Relaxed crystal structures

Os2SbP7 (P1), relaxed in r2SCAN+rVV10:
{"group": "P1", "cell": {"a": 5.427, "b": 5.353, "c": 6.352, "alpha": 86.85, "beta": 70.39, "gamma": 88.22}, "sites": [["Os", "1a", 0.98, 0.98, 0], ["Os", "1a", 0.0161, 0.5004, 0.4975], ["P", "1a", 0.2084, 0.6696, 0.1331], ["P", "1a", 0.7749, 0.1544, 0.3694], ["P", "1a", 0.8224, 0.3407, 0.8518], ["P", "1a", 0.2233, 0.8266, 0.6324], ["Sb", "1a", 0.353, 0.2471, -0.0006], ["P", "1a", 0.665, 0.7917, 0.6036], ["P", "1a", 0.6583, 0.7289, -0.028], ["P", "1a", 0.3443, 0.1912, 0.409]]}

OsP4 (P-1), relaxed in r2SCAN+rVV10:
{"group": "P-1", "cell": {"a": 5.198, "b": 5.27, "c": 6.288, "alpha": 70.66, "beta": 86.66, "gamma": 89.86}, "sites": [["Os", "1a", 0, 0, 0], ["Os", "1f", 0.5, 0, 0.5], ["P", "2i", 0.1593, 0.2146, 0.6324], ["P", "2i", 0.2393, 0.6596, 0.4716], ["P", "2i", 0.2998, 0.6602, 0.1034], ["P", "2i", 0.3328, 0.2244, 0.1335]]}

SnSb2I2 (P-3m1), relaxed in r2SCAN+rVV10:
{"group": "P-3m1", "cell": {"a": 4.25, "c": 12.154}, "sites": [["Sn", "1a", 0, 0, 0], ["I", "2d", "1/3", "2/3", 0.1633], ["Sb", "2d", "1/3", "2/3", 0.5643]]}

GeSb2Br2 (P-3m1), relaxed in r2SCAN+rVV10:
{"group": "P-3m1", "cell": {"a": 4.05, "c": 11.349}, "sites": [["Ge", "1a", 0, 0, 0], ["Br", "2d", "1/3", "2/3", 0.1397], ["Sb", "2d", "1/3", "2/3", 0.5718]]}

Mg3Sn3Sb2I12 (P3m1), relaxed in r2SCAN+rVV10:
{"group": "P3m1", "cell": {"a": 4.255, "c": 47.149}, "sites": [["Sb", "1b", "1/3", "2/3", 0.0166], ["I", "1c", "2/3", "1/3", 0.0866], ["Sn", "1a", 0, 0, 0.1287], ["I", "1b", "1/3", "2/3", 0.1706], ["I", "1c", "2/3", "1/3", 0.2422], ["Sn", "1a", 0, 0, 0.2842], ["I", "1b", "1/3", "2/3", 0.3261], ["I", "1c", "2/3", "1/3", 0.3993], ["Mg", "1a", 0, 0, 0.434], ["I", "1b", "1/3", "2/3", 0.4687], ["I", "1c", "2/3", "1/3", 0.5431], ["Mg", "1a", 0, 0, 0.5778], ["I", "1b", "1/3", "2/3", 0.6125], ["I", "1c", "2/3", "1/3", 0.6869], ["Mg", "1a", 0, 0, 0.7216], ["I", "1b", "1/3", "2/3", 0.7563], ["I", "1c", "2/3", "1/3", 0.8295], ["Sn", "1a", 0, 0, 0.8714], ["I", "1b", "1/3", "2/3", 0.9135], ["Sb", "1c", "2/3", "1/3", 0.9835]]}

Sn3Sb2SeI4 (R3m), relaxed in r2SCAN+rVV10:
{"group": "R3m", "cell": {"a": 4.302, "c": 67.978}, "sites": [["Sb", "3a", 0, 0, 0.6553], ["Sb", "3a", 0, 0, 0.3447], ["I", "3a", 0, 0, 0.7262], ["Sn", "3a", 0, 0, 0.0884], ["I", "3a", 0, 0, 0.4504], ["I", "3a", 0, 0, 0.8331], ["Sn", "3a", 0, 0, 0.1953], ["Se", "3a", 0, 0, 0.5535], ["Sn", "3a", 0, 0, 0.9118], ["I", "3a", 0, 0, 0.274]]}

Mg2Sb4SiI8 (P3m1), relaxed in r2SCAN+rVV10:
{"group": "P3m1", "cell": {"a": 8.274, "c": 18.877}, "sites": [["Sb", "1c", "2/3", "1/3", 0.0436], ["Sb", "3d", 0.1658, 0.8342, 0.0441], ["Sb", "1b", "1/3", "2/3", 0.9606], ["Sb", "3d", 0.8333, 0.1667, 0.9587], ["I", "1b", "1/3", "2/3", 0.2305], ["I", "3d", 0.8337, 0.1663, 0.2304], ["Mg", "1a", 0, 0, 0.3196], ["Mg", "3d", 0.5002, 0.4998, 0.3191], ["I", "1c", "2/3", "1/3", 0.4065], ["I", "3d", 0.1671, 0.8329, 0.4084], ["I", "1b", "1/3", "2/3", 0.6052], ["I", "3d", 0.8269, 0.1731, 0.5933], ["Si", "1c", "2/3", "1/3", 0.6376], ["Si", "1b", "1/3", "2/3", 0.734], ["I", "3d", 0.1732, 0.8268, 0.7789], ["I", "1c", "2/3", "1/3", 0.7665]]}

MgAl2Sb4I8 (P-3m1), relaxed in r2SCAN+rVV10:
{"group": "P-3m1", "cell": {"a": 8.18, "c": 19.315}, "sites": [["Sb", "2d", "2/3", "1/3", 0.0418], ["Sb", "6i", 0.1667, 0.8333, 0.0419], ["I", "2d", "1/3", "2/3", 0.2243], ["I", "6i", 0.8337, 0.1663, 0.2226], ["Al", "2d", "2/3", "1/3", 0.2783], ["Mg", "2c", 0, 0, 0.3158], ["Al", "2d", "1/3", "2/3", 0.3524], ["I", "6i", 0.1667, 0.8333, 0.4084], ["I", "2d", "2/3", "1/3", 0.4062]]}

Cd2Sb4SiBr8 (P3m1), relaxed in r2SCAN+rVV10:
{"group": "P3m1", "cell": {"a": 8.063, "c": 17.657}, "sites": [["Sb", "1c", "2/3", "1/3", 0.0473], ["Sb", "3d", 0.1655, 0.8345, 0.049], ["Sb", "1b", "1/3", "2/3", 0.9581], ["Sb", "3d", 0.8339, 0.1661, 0.9552], ["Br", "1b", "1/3", "2/3", 0.2374], ["Br", "3d", 0.834, 0.166, 0.2375], ["Cd", "1a", 0, 0, 0.3257], ["Cd", "3d", 0.4997, 0.5003, 0.3248], ["Br", "1c", "2/3", "1/3", 0.41], ["Br", "3d", 0.167, 0.833, 0.4131], ["Br", "1b", "1/3", "2/3", 0.5974], ["Br", "3d", 0.8151, 0.1849, 0.5919], ["Si", "1c", "2/3", "1/3", 0.6335], ["Si", "1b", "1/3", "2/3", 0.7216], ["Br", "3d", 0.185, 0.815, 0.7635], ["Br", "1c", "2/3", "1/3", 0.7579]]}

Mg2Sb4SiBr8 (P3m1), relaxed in r2SCAN+rVV10:
{"group": "P3m1", "cell": {"a": 7.924, "c": 17.754}, "sites": [["Sb", "1c", "2/3", "1/3", 0.0473], ["Sb", "3d", 0.1656, 0.8344, 0.0483], ["Sb", "1b", "1/3", "2/3", 0.9564], ["Sb", "3d", 0.8336, 0.1664, 0.9539], ["Br", "1b", "1/3", "2/3", 0.2429], ["Br", "3d", 0.8339, 0.1661, 0.2429], ["Mg", "1a", 0, 0, 0.3251], ["Mg", "3d", 0.4999, 0.5001, 0.3246], ["Br", "1c", "2/3", "1/3", 0.4045], ["Br", "3d", 0.167, 0.833, 0.4071], ["Br", "1b", "1/3", "2/3", 0.5965], ["Br", "3d", 0.8176, 0.1824, 0.5876], ["Si", "1c", "2/3", "1/3", 0.6291], ["Si", "1b", "1/3", "2/3", 0.7201], ["Br", "3d", 0.1824, 0.8176, 0.7617], ["Br", "1c", "2/3", "1/3", 0.7527]]}

MgBr2 (P-3m1), relaxed in r2SCAN+rVV10:
{"group": "P-3m1", "cell": {"a": 3.828, "c": 6.262}, "sites": [["Mg", "1a", 0, 0, 0], ["Br", "2d", "1/3", "2/3", 0.2395]]}

MgCdSb4SiBr8 (Cm), relaxed in r2SCAN+rVV10:
{"group": "Cm", "cell": {"a": 13.863, "b": 7.991, "c": 17.696, "beta": 90.08}, "sites": [["Sb", "2a", 0.6667, 0, 0.0473], ["Sb", "2a", 0.1655, 0, 0.0487], ["Sb", "4b", 0.9175, 0.2483, 0.049], ["Sb", "2a", 0.3333, 0, 0.9576], ["Sb", "2a", 0.8338, 0, 0.9549], ["Sb", "4b", 0.5829, 0.2506, 0.9546], ["Br", "2a", 0.3285, 0, 0.2411], ["Br", "2a", 0.8291, 0, 0.241], ["Br", "4b", 0.5879, 0.2507, 0.2397], ["Cd", "2a", 0, 0, 0.3254], ["Cd", "2a", 0.4997, 0, 0.325], ["Mg", "4b", 0.25, 0.2499, 0.3249], ["Br", "2a", 0.6716, 0, 0.4068], ["Br", "2a", 0.1718, 0, 0.4095], ["Br", "4b", 0.9116, 0.2503, 0.4109], ["Br", "2a", 0.3328, 0, 0.5971], ["Br", "2a", 0.8157, 0, 0.5908], ["Br", "4b", 0.5914, 0.2245, 0.5891], ["Si", "2a", 0.6658, 0, 0.6312], ["Si", "2a", 0.3327, 0, 0.7211], ["Br", "2a", 0.1833, 0, 0.7626], ["Br", "4b", 0.9074, 0.2754, 0.7629], ["Br", "2a", 0.6649, 0, 0.7553]]}

MgCd3Sb8Si2Br16 (P3m1), relaxed in r2SCAN+rVV10:
{"group": "P3m1", "cell": {"a": 8.031, "c": 17.681}, "sites": [["Sb", "1c", "2/3", "1/3", 0.0473], ["Sb", "3d", 0.1656, 0.8344, 0.0485], ["Sb", "1b", "1/3", "2/3", 0.9572], ["Sb", "3d", 0.8337, 0.1663, 0.9547], ["Br", "1b", "1/3", "2/3", 0.2374], ["Br", "3d", 0.8389, 0.1611, 0.2392], ["Mg", "1a", 0, 0, 0.3254], ["Cd", "3d", 0.4997, 0.5003, 0.3245], ["Br", "1c", "2/3", "1/3", 0.4094], ["Br", "3d", 0.1621, 0.8379, 0.411], ["Br", "1b", "1/3", "2/3", 0.5967], ["Br", "3d", 0.8156, 0.1844, 0.591], ["Si", "1c", "2/3", "1/3", 0.6327], ["Si", "1b", "1/3", "2/3", 0.7208], ["Br", "3d", 0.1844, 0.8156, 0.7626], ["Br", "1c", "2/3", "1/3", 0.7568]]}

MgCd3Sb8Si2Br16 (P3m1), relaxed in rev-vdW-DF2:
{"group": "P3m1", "cell": {"a": 8.077, "c": 17.591}, "sites": [["Sb", "1c", "2/3", "1/3", 0.048], ["Sb", "3d", 0.1654, 0.8346, 0.0502], ["Sb", "1b", "1/3", "2/3", 0.9575], ["Sb", "3d", 0.8342, 0.1658, 0.9544], ["Br", "1b", "1/3", "2/3", 0.2352], ["Br", "3d", 0.8389, 0.1611, 0.237], ["Mg", "1a", 0, 0, 0.3244], ["Cd", "3d", 0.4997, 0.5003, 0.3235], ["Br", "1c", "2/3", "1/3", 0.4093], ["Br", "3d", 0.1619, 0.8381, 0.4111], ["Br", "1b", "1/3", "2/3", 0.5957], ["Br", "3d", 0.816, 0.184, 0.5913], ["Si", "1c", "2/3", "1/3", 0.6336], ["Si", "1b", "1/3", "2/3", 0.7214], ["Br", "3d", 0.184, 0.816, 0.7641], ["Br", "1c", "2/3", "1/3", 0.7596]]}

MgCd3Sb8Si2Br16 (P-3m1), relaxed in r2SCAN+rVV10:
{"group": "P-3m1", "cell": {"a": 8.076, "c": 34.818}, "sites": [["Sb", "2d", "1/3", "2/3", 0.0449], ["Sb", "6i", 0.8334, 0.1666, 0.045], ["Sb", "2c", 0, 0, 0.0919], ["Sb", "6i", 0.4999, 0.5001, 0.0917], ["Br", "2d", "1/3", "2/3", 0.1866], ["Br", "6i", 0.8287, 0.1713, 0.1877], ["Mg", "2d", "2/3", "1/3", 0.231], ["Cd", "6i", 0.1667, 0.8333, 0.2309], ["Br", "2c", 0, 0, 0.2755], ["Br", "6i", 0.5041, 0.4959, 0.2738], ["Br", "2d", "1/3", "2/3", 0.3704], ["Br", "6i", 0.815, 0.185, 0.3654], ["Si", "2d", "2/3", "1/3", 0.3863], ["Si", "2d", "1/3", "2/3", 0.4334], ["Br", "6i", 0.1856, 0.8144, 0.4547], ["Br", "2d", "2/3", "1/3", 0.4492]]}
